Relaxed point defects in Bi2WO6 (Pca21)

Each is one defect in a periodic cell, named by the atoms that it adds and removes. Nearby atoms may have rearranged, and its site needn't be the most stable one. Unless it was free, the lattice is the bulk crystal's, which may come from another functional.

W in place of one Bi atom (Bi31O96W17, charge +3), loosely relaxed in r2SCAN:
144
Lattice="0 0 -10.9997 10.9602 0 -5.4998 0 -16.569 0" pbc="T T T"
W 10.889 -4.194 -16.253
O 10.654 -2.408 -16.274
O 9.517 -16.557 -14.986
O 9.817 -12.73 -14.951
O 9.865 -8.267 -15.018
O 9.512 -4.151 -14.694
Bi 8.425 -9.568 -13.983
Bi 8.063 -15.296 -13.766
W 5.526 -12.42 -13.651
Bi 10.827 -1.17 -13.691
W 8.105 -3.995 -13.614
O 5.066 -10.625 -13.297
O 10.539 -10.613 -13.298
O 5.892 -14.202 -13.216
O 7.717 -5.786 -13.239
O 8.501 -2.239 -13.122
O 10.012 -7.771 -12.582
O 6.953 -8.276 -12.329
O 4.167 -8.244 -12.338
O 9.642 -16.529 -12.213
O 3.931 -12.757 -12.21
O 9.41 -12.74 -12.211
O 4.157 -0.031 -12.226
O 6.877 -0.024 -12.239
O 6.611 -3.7 -12.064
O 6.738 -12.077 -11.885
O 4.053 -4.684 -11.905
O 9.514 -4.401 -11.94
Bi 2.754 -7.024 -11.29
Bi 10.888 -9.477 -11.169
Bi 5.467 -9.538 -11.12
Bi 8.075 -6.878 -11.123
Bi 0.1 -15.267 -11.026
Bi 5.581 -15.299 -11.028
Bi 2.803 -1.255 -10.976
Bi 8.328 -1.259 -10.997
W 2.742 -12.419 -10.908
W 8.214 -12.424 -10.915
W 5.411 -4.171 -10.83
W 10.909 -4.141 -10.848
O 8.682 -10.635 -10.557
O 2.355 -14.194 -10.455
O 7.843 -14.21 -10.481
O 3.252 -10.658 -10.529
O 6.025 -5.919 -10.478
O 10.548 -2.354 -10.408
O 4.889 -2.477 -10.322
O 0.088 -6.017 -9.798
O 9.658 -8.246 -9.677
O 4.189 -8.286 -9.595
O 6.937 -8.253 -9.59
O 6.765 -16.562 -9.48
O 1.269 -16.534 -9.464
O 4.031 -16.541 -9.479
O 9.535 -16.535 -9.467
O 9.816 -12.747 -9.452
O 1.44 -8.349 -9.485
O 4.35 -12.762 -9.445
O 1.389 -3.789 -9.304
O 6.945 -3.776 -9.318
O 9.604 -4.508 -9.181
O 1.529 -12.074 -9.129
O 7.019 -12.121 -9.124
O 3.981 -4.724 -9.147
Bi 3.071 -9.694 -8.352
Bi 8.36 -9.547 -8.439
W 0.367 -7.313 -8.441
Bi 8.099 -15.278 -8.289
Bi 2.6 -15.246 -8.288
Bi 5.624 -7.023 -8.337
Bi 10.837 -1.254 -8.255
Bi 5.338 -1.234 -8.247
W 0.047 -12.399 -8.149
W 5.543 -12.449 -8.149
W 2.636 -4.166 -8.075
W 8.208 -4.152 -8.102
O 5.114 -10.628 -7.809
O 10.55 -10.622 -7.804
O 1.71 -6.013 -7.831
O 3.132 -2.447 -7.795
O 0.426 -14.171 -7.688
O 5.879 -14.215 -7.682
O 7.762 -5.942 -7.739
O 8.678 -2.418 -7.622
O 1.416 -8.341 -6.966
O 9.548 -8.273 -6.861
O 1.377 -16.567 -6.757
O 4.094 -8.297 -6.822
O 6.812 -8.292 -6.829
O 4.128 -16.56 -6.722
O 9.633 -16.536 -6.735
O 3.922 -12.714 -6.709
O 9.422 -12.708 -6.67
O 6.901 -0.006 -6.729
O 6.645 -3.818 -6.63
O 3.948 -4.653 -6.458
O 1.283 -3.797 -6.518
O 6.752 -12.083 -6.381
O 1.259 -12.032 -6.376
O 9.538 -4.652 -6.368
Bi 10.842 -9.628 -5.748
Bi 8.135 -6.975 -5.675
Bi 5.433 -9.556 -5.607
Bi 2.655 -7.075 -5.595
Bi 0.112 -15.251 -5.508
Bi 5.577 -15.3 -5.526
Bi 2.813 -1.226 -5.472
Bi 8.329 -1.245 -5.533
W 2.728 -12.413 -5.404
W 8.206 -12.427 -5.379
W 5.376 -4.155 -5.411
O 4.939 -2.387 -5.054
O 2.353 -14.188 -4.972
O 7.822 -14.191 -4.959
O 3.204 -10.633 -5.012
O 8.65 -10.594 -5.01
O 0.423 -5.914 -4.979
O 5.936 -5.901 -4.992
O 1.44 -8.357 -4.164
O 6.978 -8.301 -4.098
O 4.198 -8.249 -4.108
O 1.312 -16.555 -3.993
O 4.352 -12.741 -3.963
O 4.011 -0.014 -3.973
O 6.753 -0.01 -3.979
O 6.83 -3.692 -3.841
O 4.13 -4.459 -3.688
O 1.419 -3.856 -3.727
O 1.524 -12.084 -3.626
O 7.022 -12.067 -3.611
Bi 2.956 -9.609 -2.917
Bi 0.168 -7.017 -2.928
Bi 5.685 -6.983 -2.904
Bi 2.614 -15.286 -2.756
Bi 5.357 -1.258 -2.757
W 0.045 -12.423 -2.656
W 2.732 -4.227 -2.581
O 2.434 -6.11 -2.385
O 0.413 -14.19 -2.2
O 3.061 -2.496 -2.026
O 1.341 -8.32 -1.315
O 1.423 -16.541 -1.232
O 1.275 -12.052 -0.89
O 1.283 -4.334 -0.927

W in place of one Bi atom (Bi31O96W17, charge +2, atomic moments summing to 0.9 μB), loosely relaxed in r2SCAN:
144
Lattice="0 0 -10.9997 10.9602 0 -5.4998 0 -16.569 0" pbc="T T T"
O 10.677 -2.375 -16.282
W 10.892 -4.161 -16.224
O 9.517 -16.566 -14.983
O 9.861 -8.265 -15.013
O 9.814 -12.735 -14.944
O 9.464 -4.114 -14.752
Bi 8.427 -9.551 -13.986
Bi 8.061 -15.311 -13.758
Bi 10.823 -1.192 -13.687
W 5.527 -12.421 -13.644
W 8.098 -3.997 -13.581
O 5.061 -10.631 -13.293
O 10.539 -10.621 -13.287
O 7.739 -5.813 -13.256
O 5.898 -14.204 -13.212
O 8.483 -2.221 -13.126
O 10.019 -7.771 -12.58
O 6.959 -8.274 -12.327
O 4.167 -8.229 -12.332
O 9.642 -16.541 -12.21
O 3.934 -12.765 -12.203
O 9.41 -12.748 -12.202
O 4.16 -0.037 -12.225
O 6.877 -0.029 -12.23
O 6.617 -3.734 -12.07
O 9.523 -4.388 -11.982
O 6.739 -12.078 -11.881
O 4.066 -4.665 -11.945
Bi 2.757 -6.985 -11.301
Bi 10.893 -9.45 -11.168
Bi 5.473 -9.512 -11.112
Bi 8.075 -6.856 -11.139
Bi 0.1 -15.288 -11.018
Bi 5.579 -15.31 -11.02
Bi 2.811 -1.274 -10.978
Bi 8.326 -1.285 -10.998
W 2.744 -12.424 -10.901
W 8.214 -12.424 -10.908
W 5.408 -4.174 -10.797
W 10.906 -4.135 -10.836
O 7.841 -14.209 -10.472
O 3.256 -10.667 -10.521
O 8.678 -10.638 -10.549
O 6.015 -5.947 -10.497
O 2.356 -14.199 -10.447
O 10.546 -2.336 -10.421
O 4.917 -2.442 -10.349
O 0.075 -6.013 -9.767
O 9.664 -8.235 -9.67
O 4.196 -8.284 -9.59
O 6.937 -8.253 -9.585
O 1.269 -16.545 -9.458
O 4.03 -16.546 -9.476
O 9.533 -16.541 -9.465
O 1.443 -8.351 -9.487
O 6.761 0 -9.472
O 4.35 -12.77 -9.436
O 9.816 -12.748 -9.443
O 1.391 -3.803 -9.324
O 6.923 -3.804 -9.309
O 3.974 -4.692 -9.202
O 9.564 -4.495 -9.232
O 1.527 -12.082 -9.125
O 7.019 -12.123 -9.117
Bi 8.365 -9.526 -8.436
W 0.378 -7.31 -8.447
Bi 2.6 -15.262 -8.281
Bi 8.1 -15.293 -8.284
Bi 3.073 -9.674 -8.347
Bi 5.627 -7.003 -8.345
Bi 5.331 -1.258 -8.256
Bi 10.828 -1.276 -8.261
W 5.544 -12.452 -8.142
W 0.046 -12.4 -8.144
W 2.647 -4.16 -8.054
W 8.207 -4.155 -8.071
O 5.113 -10.631 -7.807
O 10.558 -10.623 -7.792
O 1.727 -6.02 -7.827
O 3.119 -2.426 -7.81
O 0.424 -14.176 -7.683
O 5.882 -14.218 -7.674
O 7.773 -5.965 -7.742
O 8.667 -2.398 -7.64
O 1.428 -8.338 -6.954
O 9.552 -8.262 -6.855
O 4.102 -8.29 -6.818
O 6.817 -8.283 -6.829
O 1.375 -0.012 -6.752
O 9.633 -16.541 -6.733
O 3.928 -12.715 -6.7
O 9.425 -12.712 -6.662
O 4.127 0.001 -6.719
O 6.904 -0.018 -6.722
O 1.26 -3.792 -6.552
O 6.659 -3.835 -6.628
O 3.973 -4.631 -6.497
O 6.757 -12.083 -6.377
O 1.265 -12.041 -6.374
O 9.549 -4.635 -6.402
Bi 10.853 -9.603 -5.738
Bi 8.147 -6.955 -5.681
Bi 5.448 -9.535 -5.601
Bi 2.661 -7.051 -5.606
Bi 0.109 -15.268 -5.503
Bi 5.575 -15.32 -5.521
Bi 2.82 -1.251 -5.474
Bi 8.339 -1.269 -5.536
W 2.73 -12.417 -5.397
W 8.209 -12.429 -5.373
W 5.39 -4.149 -5.376
O 4.958 -2.366 -5.058
O 2.354 -14.192 -4.968
O 7.821 -14.192 -4.952
O 3.203 -10.637 -5
O 8.651 -10.598 -5.002
O 0.423 -5.917 -4.99
O 5.923 -5.921 -4.997
O 1.443 -8.34 -4.164
O 6.972 -8.299 -4.095
O 4.199 -8.245 -4.107
O 1.314 -16.567 -3.991
O 4.352 -12.749 -3.955
O 4.008 -0.027 -3.97
O 6.752 -0.022 -3.973
O 6.8 -3.719 -3.835
O 4.073 -4.449 -3.738
O 1.397 -3.853 -3.741
O 1.525 -12.089 -3.622
O 7.019 -12.066 -3.607
Bi 2.956 -9.593 -2.915
Bi 0.167 -6.987 -2.93
Bi 5.688 -6.964 -2.907
Bi 5.356 -1.285 -2.76
Bi 2.613 -15.3 -2.746
W 0.047 -12.426 -2.648
W 2.71 -4.222 -2.562
O 2.445 -6.125 -2.397
O 0.414 -14.192 -2.196
O 3.048 -2.473 -2.046
O 1.341 -8.302 -1.315
O 1.426 -16.55 -1.228
O 1.263 -4.336 -0.969
O 1.279 -12.057 -0.885
